Relaxed crystal structures

Li5GaGe2O8 (P21), relaxed in r2SCAN:
{"group": "P2_1", "cell": {"a": 5.07, "b": 10.695, "c": 6.366, "beta": 90.25}, "sites": [["Li", "2a", 0.0428, 0, 0.4805], ["Li", "2a", 0.0587, 0.2387, 0.2563], ["Li", "2a", 0.0674, 0.2439, 0.7472], ["Li", "2a", 0.4311, 0.9067, 0.2374], ["Li", "2a", 0.4334, 0.1606, 0.9988], ["Ga", "2a", 0.4323, 0.912, 0.7427], ["Ge", "2a", 0.0554, 0.4938, 0.9973], ["Ge", "2a", 0.4207, 0.6666, 0.4838], ["O", "2a", 0.0457, 0.9132, 0.2226], ["O", "2a", 0.045, 0.147, 0.0025], ["O", "2a", 0.0658, 0.9148, 0.7713], ["O", "2a", 0.0812, 0.6643, 0.5002], ["O", "2a", 0.4109, 0.4843, 0.0248], ["O", "2a", 0.4544, 0.2402, 0.7338], ["O", "2a", 0.4641, 0.0078, 0.5003], ["O", "2a", 0.4581, 0.2478, 0.2845]]}

LiGaO2 (R-3m), relaxed in r2SCAN:
{"group": "R-3m", "cell": {"a": 2.908, "c": 14.409}, "sites": [["Li", "3a", 0, 0, 0], ["Ga", "3b", 0, 0, 0.5], ["O", "6c", 0, 0, 0.2415]]}

Li4GaAl3O8 (R-3m), relaxed in r2SCAN:
{"group": "R-3m", "cell": {"a": 5.653, "c": 14.231}, "sites": [["Li", "3a", 0, 0, 0], ["Li", "9e", 0.5, 0, 0], ["Ga", "3b", 0, 0, 0.5], ["Al", "9d", 0.5, 0, 0.5], ["O", "6c", 0, 0, 0.2385], ["O", "18h", 0.5044, 0.4956, 0.2394]]}

LiGaSi2O6 (C2/c), relaxed in r2SCAN:
{"group": "C2/c", "cell": {"a": 9.566, "b": 8.591, "c": 5.275, "beta": 110.37}, "sites": [["Li", "4e", 0, 0.2575, 0.25], ["Ga", "4e", 0, 0.9014, 0.25], ["Si", "8f", 0.2973, 0.0912, 0.2619], ["O", "8f", 0.1139, 0.0842, 0.1445], ["O", "8f", 0.3669, 0.2617, 0.3287], ["O", "8f", 0.3568, 1.0027, 0.0473]]}

GaAl5O9 (P3c1), relaxed in r2SCAN:
{"group": "P3c1", "cell": {"a": 4.797, "c": 13.072}, "sites": [["Ga", "2a", 0, 0, 0.354], ["Al", "2a", 0, 0, 0.1464], ["Al", "2b", "1/3", "2/3", 0.0169], ["Al", "2b", "1/3", "2/3", 0.8105], ["Al", "2c", "2/3", "1/3", 0.6818], ["Al", "2c", "2/3", "1/3", 0.4803], ["O", "6d", 0.3097, -0.0023, 0.2446], ["O", "6d", 0.9721, 0.3309, 0.58], ["O", "6d", 0.6267, 0.6532, 0.9146]]}

Be2GaAl3O8 (P21/c), relaxed in r2SCAN:
{"group": "P2_1/c", "cell": {"a": 5.537, "b": 4.457, "c": 9.473, "beta": 89.5}, "sites": [["Ga", "2a", 0, 0, 0], ["Al", "2b", 0.5, 0, 0], ["Al", "4e", 0.2524, 0.9944, 0.2729], ["Be", "4e", 0.2548, 0.4338, 0.0944], ["O", "4e", 0.2578, 0.7855, 0.0936], ["O", "4e", 0.2582, 0.2325, 0.4343], ["O", "4e", 0.0208, 0.2663, 0.1674], ["O", "4e", 0.4859, 0.2542, 0.1631]]}

Li4GaAl3O8 (R-3m), relaxed in r2SCAN:
{"group": "R-3m", "cell": {"a": 5.661, "c": 14.045}, "sites": [["Li", "3a", 0, 0, 0], ["Li", "9d", 0.5, 0, 0.5], ["Ga", "3b", 0, 0, 0.5], ["Al", "9e", 0.5, 0, 0], ["O", "6c", 0, 0, 0.261], ["O", "18h", 0.489, 0.511, 0.2561]]}

Li4GaAl3O8 (C2), relaxed in r2SCAN:
{"group": "C2", "cell": {"a": 7.331, "b": 7.358, "c": 6.274, "beta": 90.17}, "sites": [["Ga", "2a", 0, 0.1759, 0], ["Al", "2b", 0, 0.8253, 0.5], ["Al", "4c", 0.8248, 0.5009, 0.2524], ["Li", "2a", 0, 0.8114, 0], ["Li", "2b", 0, 0.1842, 0.5], ["Li", "4c", 0.1856, 0.4992, 0.2534], ["O", "4c", 0.0197, 0.3174, 0.7614], ["O", "4c", 0.9762, 0.6872, 0.2732], ["O", "4c", 0.6922, 0.5132, 0.019], ["O", "4c", 0.3155, 0.4793, 0.5231]]}

Li4GaAl3O8 (P1), relaxed in r2SCAN:
{"group": "P1", "cell": {"a": 5.292, "b": 6.284, "c": 4.915, "alpha": 89.94, "beta": 90, "gamma": 90.06}, "sites": [["Li", "1a", 0.082, 0.124, 0], ["Li", "1a", 0.9144, 0.8782, 0.4994], ["Li", "1a", 0.5813, 0.3723, -0.0006], ["Li", "1a", 0.4195, 0.6231, 0.4994], ["Ga", "1a", 0.0789, 0.6262, 0.006], ["Al", "1a", 0.9179, 0.3707, 0.5065], ["Al", "1a", 0.5775, 0.8764, 0.0058], ["Al", "1a", 0.4181, 0.1256, 0.505], ["O", "1a", 0.0599, 0.6058, 0.3816], ["O", "1a", 0.9305, 0.3852, 0.8657], ["O", "1a", 0.5581, 0.896, 0.3637], ["O", "1a", 0.4333, 0.1033, 0.8636], ["O", "1a", 0.0991, 0.1481, 0.4045], ["O", "1a", 0.8961, 0.8634, 0.9031], ["O", "1a", 0.5987, 0.3502, 0.4058], ["O", "1a", 0.413, 0.6442, 0.9041]]}
